Relaxed structures from a DFT study of CF2 adsorbed on Mo(110)

They can include metastable forms and reference structures, such as a clean host or a free molecule. Learned potentials proposed many of the starting structures, and made any amorphous part.

A slab (CF2Mo64), relaxed in rev-vdW-DF2 with the first 32 atoms held:
67
Lattice="10.9074 0 0 -3.6358 10.2836 0 0 0 22.5" pbc="T T F"
Mo 0 0 6
Mo 2.727 0 6
Mo 5.454 0 6
Mo 8.181 0 6
Mo -0.909 2.571 6
Mo 1.818 2.571 6
Mo 4.545 2.571 6
Mo 7.272 2.571 6
Mo -1.818 5.142 6
Mo 0.909 5.142 6
Mo 3.636 5.142 6
Mo 6.363 5.142 6
Mo -2.727 7.713 6
Mo 0 7.713 6
Mo 2.727 7.713 6
Mo 5.454 7.713 6
Mo 0.909 1.285 8.226
Mo 3.636 1.285 8.226
Mo 6.363 1.285 8.226
Mo 9.089 1.285 8.226
Mo 0 3.856 8.226
Mo 2.727 3.856 8.226
Mo 5.454 3.856 8.226
Mo 8.181 3.856 8.226
Mo -0.909 6.427 8.226
Mo 1.818 6.427 8.226
Mo 4.545 6.427 8.226
Mo 7.272 6.427 8.226
Mo -1.818 8.998 8.226
Mo 0.909 8.998 8.226
Mo 3.636 8.998 8.226
Mo 6.363 8.998 8.226
Mo 8.213 0.033 10.413
Mo 0.882 5.105 10.416
Mo 2.725 7.714 10.431
Mo 0.007 0.006 10.46
Mo 1.824 2.559 10.464
Mo 4.545 2.571 10.463
Mo 7.27 2.582 10.464
Mo 9.995 2.571 10.459
Mo 3.623 5.145 10.481
Mo 9.07 5.144 10.455
Mo 6.349 5.151 10.481
Mo 0.01 7.699 10.463
Mo 5.455 7.724 10.497
Mo 8.17 7.713 10.479
Mo -0.894 10.269 10.484
Mo 1.834 10.281 10.474
Mo 9.112 1.244 12.587
Mo 0.901 1.298 12.604
Mo 3.649 1.279 12.604
Mo 6.347 1.305 12.6
Mo 2.741 3.816 12.609
Mo 0 3.86 12.574
Mo 5.443 3.862 12.6
Mo 8.151 3.892 12.608
Mo 1.752 6.347 12.62
Mo -0.931 6.436 12.603
Mo 4.415 6.435 12.636
Mo -1.744 9.015 12.571
Mo 3.675 9.071 12.615
Mo 7.331 6.401 12.668
Mo 0.983 8.942 12.666
Mo 6.313 9.025 12.663
C 2.721 7.711 13.872
F 6.766 7.685 14.262
F 2.731 7.687 15.242

A slab (CF2Mo64), relaxed in rev-vdW-DF2 with the first 32 atoms held:
67
Lattice="10.9074 0 0 -3.6358 10.2836 0 0 0 22.5" pbc="T T F"
Mo 0 0 6
Mo 2.727 0 6
Mo 5.454 0 6
Mo 8.181 0 6
Mo -0.909 2.571 6
Mo 1.818 2.571 6
Mo 4.545 2.571 6
Mo 7.272 2.571 6
Mo -1.818 5.142 6
Mo 0.909 5.142 6
Mo 3.636 5.142 6
Mo 6.363 5.142 6
Mo -2.727 7.713 6
Mo 0 7.713 6
Mo 2.727 7.713 6
Mo 5.454 7.713 6
Mo 0.909 1.285 8.226
Mo 3.636 1.285 8.226
Mo 6.363 1.285 8.226
Mo 9.089 1.285 8.226
Mo 0 3.856 8.226
Mo 2.727 3.856 8.226
Mo 5.454 3.856 8.226
Mo 8.181 3.856 8.226
Mo -0.909 6.427 8.226
Mo 1.818 6.427 8.226
Mo 4.545 6.427 8.226
Mo 7.272 6.427 8.226
Mo -1.818 8.998 8.226
Mo 0.909 8.998 8.226
Mo 3.636 8.998 8.226
Mo 6.363 8.998 8.226
Mo -0.882 2.606 10.416
Mo 2.705 7.678 10.404
Mo 4.542 10.282 10.44
Mo 2.723 0.002 10.481
Mo 10.897 0.008 10.474
Mo 1.833 2.572 10.46
Mo 4.556 2.567 10.472
Mo 7.281 2.568 10.479
Mo 0.911 5.145 10.456
Mo 3.642 5.133 10.463
Mo 6.364 5.143 10.464
Mo 9.083 5.155 10.465
Mo -0.015 7.72 10.475
Mo 5.44 7.716 10.476
Mo 8.155 7.73 10.478
Mo 1.815 10.273 10.492
Mo 0.866 1.324 12.605
Mo 3.603 1.323 12.634
Mo 6.435 1.268 12.649
Mo 9.129 1.35 12.626
Mo 2.743 3.824 12.606
Mo 5.463 3.839 12.603
Mo -0.01 3.859 12.581
Mo 8.153 3.882 12.607
Mo -0.91 6.402 12.589
Mo 1.808 6.449 12.581
Mo 4.558 6.415 12.6
Mo 7.258 6.452 12.601
Mo 0.955 8.938 12.614
Mo 3.598 8.946 12.619
Mo -1.894 9.034 12.637
Mo 6.335 9.053 12.673
C 8.167 0.008 13.898
F -0.27 9.864 14.102
F 8.158 0.028 15.265

A slab (CF2Mo64), relaxed in rev-vdW-DF2 with the first 32 atoms held:
67
Lattice="10.9074 0 0 -3.6358 10.2836 0 0 0 22.5" pbc="T T F"
Mo 0 0 6
Mo 2.727 0 6
Mo 5.454 0 6
Mo 8.181 0 6
Mo -0.909 2.571 6
Mo 1.818 2.571 6
Mo 4.545 2.571 6
Mo 7.272 2.571 6
Mo -1.818 5.142 6
Mo 0.909 5.142 6
Mo 3.636 5.142 6
Mo 6.363 5.142 6
Mo -2.727 7.713 6
Mo 0 7.713 6
Mo 2.727 7.713 6
Mo 5.454 7.713 6
Mo 0.909 1.285 8.226
Mo 3.636 1.285 8.226
Mo 6.363 1.285 8.226
Mo 9.089 1.285 8.226
Mo 0 3.856 8.226
Mo 2.727 3.856 8.226
Mo 5.454 3.856 8.226
Mo 8.181 3.856 8.226
Mo -0.909 6.427 8.226
Mo 1.818 6.427 8.226
Mo 4.545 6.427 8.226
Mo 7.272 6.427 8.226
Mo -1.818 8.998 8.226
Mo 0.909 8.998 8.226
Mo 3.636 8.998 8.226
Mo 6.363 8.998 8.226
Mo 2.73 0.001 10.461
Mo 5.448 0.007 10.467
Mo 10.905 0.002 10.453
Mo -0.908 2.574 10.466
Mo 1.82 2.57 10.454
Mo 4.545 2.571 10.458
Mo 7.274 2.569 10.47
Mo 0.902 5.144 10.47
Mo 3.639 5.14 10.455
Mo 6.363 5.142 10.458
Mo 9.081 5.145 10.467
Mo -2.726 7.71 10.46
Mo 0.01 7.706 10.482
Mo 2.723 7.719 10.469
Mo 5.455 7.711 10.454
Mo 4.542 10.282 10.466
Mo 0.906 1.286 12.608
Mo 3.629 1.294 12.6
Mo 6.357 1.286 12.597
Mo 9.085 1.289 12.597
Mo 0.014 3.831 12.577
Mo 2.736 3.843 12.609
Mo 5.458 3.854 12.596
Mo 8.178 3.861 12.597
Mo 4.561 6.423 12.609
Mo 7.261 6.432 12.6
Mo -0.95 6.465 12.643
Mo -1.871 9.036 12.577
Mo 0.861 9.023 12.643
Mo 3.664 8.994 12.577
Mo 6.361 9.001 12.607
Mo 1.907 6.365 12.677
C 0.755 7.18 14.185
F -0.271 6.556 14.95
F 0.999 8.351 14.955

A slab (CF2Mo64), relaxed in rev-vdW-DF2 with the first 32 atoms held:
67
Lattice="10.9074 0 0 -3.6358 10.2836 0 0 0 22.5" pbc="T T F"
Mo 0 0 6
Mo 2.727 0 6
Mo 5.454 0 6
Mo 8.181 0 6
Mo -0.909 2.571 6
Mo 1.818 2.571 6
Mo 4.545 2.571 6
Mo 7.272 2.571 6
Mo -1.818 5.142 6
Mo 0.909 5.142 6
Mo 3.636 5.142 6
Mo 6.363 5.142 6
Mo -2.727 7.713 6
Mo 0 7.713 6
Mo 2.727 7.713 6
Mo 5.454 7.713 6
Mo 0.909 1.285 8.226
Mo 3.636 1.285 8.226
Mo 6.363 1.285 8.226
Mo 9.089 1.285 8.226
Mo 0 3.856 8.226
Mo 2.727 3.856 8.226
Mo 5.454 3.856 8.226
Mo 8.181 3.856 8.226
Mo -0.909 6.427 8.226
Mo 1.818 6.427 8.226
Mo 4.545 6.427 8.226
Mo 7.272 6.427 8.226
Mo -1.818 8.998 8.226
Mo 0.909 8.998 8.226
Mo 3.636 8.998 8.226
Mo 6.363 8.998 8.226
Mo 0.024 0.037 10.416
Mo 3.61 5.109 10.404
Mo 5.453 7.709 10.439
Mo -0.913 2.586 10.46
Mo 1.82 2.574 10.457
Mo 4.557 2.559 10.474
Mo 7.275 2.567 10.481
Mo 0.898 5.145 10.463
Mo 6.354 5.136 10.493
Mo 9.082 5.151 10.472
Mo 0.001 7.714 10.464
Mo 2.735 7.701 10.476
Mo 8.175 7.721 10.479
Mo -0.894 10.282 10.465
Mo 1.843 10.266 10.478
Mo 4.556 10.277 10.474
Mo 6.421 1.225 12.637
Mo 0.914 1.276 12.581
Mo 3.612 1.276 12.59
Mo 9.14 1.259 12.605
Mo 8.228 3.837 12.634
Mo -0.036 3.861 12.606
Mo 2.751 3.854 12.581
Mo 5.381 3.879 12.614
Mo -0.928 6.43 12.603
Mo 1.802 6.436 12.599
Mo 4.508 6.372 12.618
Mo 7.23 6.49 12.648
Mo -1.785 8.98 12.607
Mo 0.936 8.994 12.601
Mo 6.41 9.057 12.626
Mo 3.698 8.989 12.673
C 5.469 7.699 13.896
F 6.664 3.032 14.1
F 5.493 7.694 15.264
